Relaxed structures: Pbcm TlF(201) on Fd-3m Si(110)

1 cell of TlF(201) on 3 of Si(110), with [010] along [001]; the film is strained by +1.4% and −2.0% in the plane and +0.8% along its normal. The learned potential PET-MAD placed the film on the substrate, for up to three pairs of terminations. DFT then relaxed up to 6 Å on each side of the interface, with the rest of the substrate held and the rest of the film rigid, and the same atoms of each slab alone.

The interface (28 F, 6 H, 72 Si and 28 Tl atoms), relaxed in r2SCAN+rVV10:
134
Lattice="0 5.431 0 -11.5209 0 0 0 0 57.6" pbc="T T F"
H -11.513 2.223 7.119
H -7.673 2.223 7.119
H -3.832 2.223 7.119
H -9.589 4.58 7.119
H -5.749 4.58 7.119
H -1.909 4.58 7.119
Si -9.593 0.02 8.335
Si -5.753 0.02 8.335
Si -1.913 0.02 8.335
Si -11.513 1.355 8.336
Si -7.672 1.355 8.336
Si -3.832 1.355 8.336
Si -11.515 2.723 10.235
Si -7.675 2.723 10.235
Si -3.834 2.723 10.235
Si -9.594 4.077 10.234
Si -5.754 4.077 10.234
Si -1.914 4.077 10.234
Si -9.599 0.004 12.149
Si -5.758 0.004 12.149
Si -1.918 0.004 12.149
Si -11.517 1.359 12.148
Si -7.677 1.359 12.148
Si -3.836 1.359 12.148
Si -7.681 2.716 14.062
Si -3.84 2.716 14.062
Si 0 2.716 14.062
Si -9.601 4.073 14.062
Si -5.76 4.073 14.062
Si -1.92 4.073 14.062
Si -9.601 0 15.982
Si -5.76 0 15.982
Si -1.92 0 15.982
Si -7.681 1.358 15.982
Si -3.84 1.358 15.982
Si 0 1.358 15.982
Si -7.681 2.716 17.902
Si -3.84 2.716 17.902
Si 0 2.716 17.902
Si -9.601 4.073 17.902
Si -5.76 4.073 17.902
Si -1.92 4.073 17.902
Si -9.601 0 19.823
Si -5.76 0 19.823
Si -1.92 0 19.823
Si -7.681 1.358 19.823
Si -3.84 1.358 19.823
Si 0 1.358 19.823
Si -7.681 2.716 21.743
Si -3.84 2.716 21.743
Si 0 2.716 21.743
Si -9.601 4.073 21.743
Si -5.76 4.073 21.743
Si -1.92 4.073 21.743
Si -9.601 0 23.663
Si -5.76 0 23.663
Si -1.92 0 23.663
Si -7.681 1.358 23.663
Si -3.84 1.358 23.663
Si 0 1.358 23.663
Si -11.496 2.709 25.593
Si -7.697 2.708 25.603
Si -3.841 2.712 25.593
Si -9.595 4.085 25.579
Si -5.774 4.066 25.593
Si -1.903 4.056 25.566
Si -1.851 0.03 27.445
Si -9.595 0.006 27.532
Si -5.792 0.071 27.49
Si -3.812 1.306 27.489
Si -11.476 1.405 27.551
Si -7.704 1.417 27.577
Si -9.638 3.642 29.025
Si -5.895 3.771 29.004
Si -1.813 3.991 29.224
Si -3.837 2.804 29.259
Si -7.718 2.506 29.719
Si -0.039 2.499 29.658
F -1.89 4.823 30.653
Tl -2.912 1.74 31.629
Tl -5.306 5.058 32.171
F -4.986 2.75 32.921
Tl -7.551 2.38 33.379
F -2.004 3.2 33.355
Tl -1.447 0.006 33.749
F -6.999 4.89 33.958
F -3.971 0.045 34.279
Tl -9.561 5.305 34.749
Tl -3.821 2.623 35.072
F -9.245 2.942 35.435
F -6.357 2.086 35.539
Tl -0.191 2.479 36.059
Tl -5.903 5.178 36.151
F -11.341 4.891 36.714
F -8.381 0.193 36.835
Tl -2.327 5.303 37.378
Tl -8.008 2.604 37.499
F -1.95 2.898 38.03
F -10.503 2.147 38.157
Tl -4.451 2.449 38.687
Tl -10.13 5.18 38.81
F -4.06 4.863 39.338
F -1.109 0.184 39.466
Tl -6.565 5.303 39.991
Tl -0.726 2.604 40.112
F -6.188 2.898 40.643
F -3.22 2.147 40.77
Tl -8.689 2.449 41.3
Tl -2.848 5.18 41.423
F -8.298 4.863 41.951
F -5.347 0.184 42.079
Tl -10.803 5.303 42.604
Tl -4.964 2.604 42.725
F -10.426 2.898 43.256
F -7.458 2.147 43.383
Tl -1.406 2.449 43.913
Tl -7.086 5.18 44.036
F -1.046 4.859 44.546
F -9.596 0.186 44.713
Tl -3.547 5.307 45.22
Tl -9.209 2.595 45.357
F -3.146 2.933 45.906
F -0.18 2.143 46.018
Tl -5.667 2.444 46.553
Tl -11.353 5.153 46.639
F -5.373 4.902 47.172
F -2.346 0.219 47.301
Tl -7.802 5.264 47.875
Tl -1.912 2.585 47.976
F -7.462 2.854 48.373
F -4.514 2.222 48.734
Tl -4.076 5.173 49.272
F -6.538 0.123 49.874
Tl -6.367 2.531 50.468

The strained slab of Pbcm TlF(201) alone (28 F and 28 Tl atoms), relaxed in r2SCAN+rVV10:
56
Lattice="0 5.431 0 -11.5209 0 0 0 0 33.6" pbc="T T F"
Tl -3.079 2.536 7.036
F -2.909 4.94 7.64
Tl -5.365 5.323 8.236
F -4.931 2.847 8.782
F -1.987 2.211 9.131
Tl -7.533 2.488 9.537
Tl -1.647 5.229 9.634
F -7.095 4.852 10.209
F -4.076 0.169 10.336
Tl -9.617 5.347 10.868
Tl -3.78 2.625 10.957
F -9.256 2.93 11.492
F -6.303 2.139 11.602
Tl -0.236 2.473 12.151
Tl -5.896 5.196 12.289
F -11.362 4.878 12.803
F -8.398 0.217 12.96
Tl -2.355 5.324 13.474
Tl -8.037 2.625 13.594
F -1.978 2.919 14.125
F -10.531 2.168 14.252
Tl -4.479 2.47 14.782
Tl -10.159 5.201 14.905
F -4.088 4.884 15.434
F -1.137 0.205 15.562
Tl -6.593 5.324 16.087
Tl -0.754 2.625 16.207
F -6.216 2.919 16.738
F -3.248 2.168 16.865
Tl -8.717 2.47 17.395
Tl -2.876 5.201 17.518
F -8.326 4.884 18.047
F -5.375 0.205 18.174
Tl -10.831 5.324 18.7
Tl -4.992 2.625 18.82
F -10.454 2.919 19.351
F -7.486 2.168 19.478
Tl -1.434 2.47 20.008
Tl -7.114 5.201 20.131
F -1.074 4.88 20.641
F -9.624 0.208 20.808
Tl -3.575 5.328 21.315
Tl -9.237 2.616 21.453
F -3.174 2.954 22.002
F -0.208 2.164 22.114
Tl -5.696 2.465 22.648
Tl -11.381 5.174 22.735
F -5.401 4.923 23.268
F -2.374 0.24 23.397
Tl -7.83 5.285 23.971
Tl -1.94 2.606 24.071
F -7.49 2.876 24.469
F -4.542 2.243 24.83
Tl -4.104 5.194 25.368
F -6.566 0.144 25.97
Tl -6.395 2.553 26.564
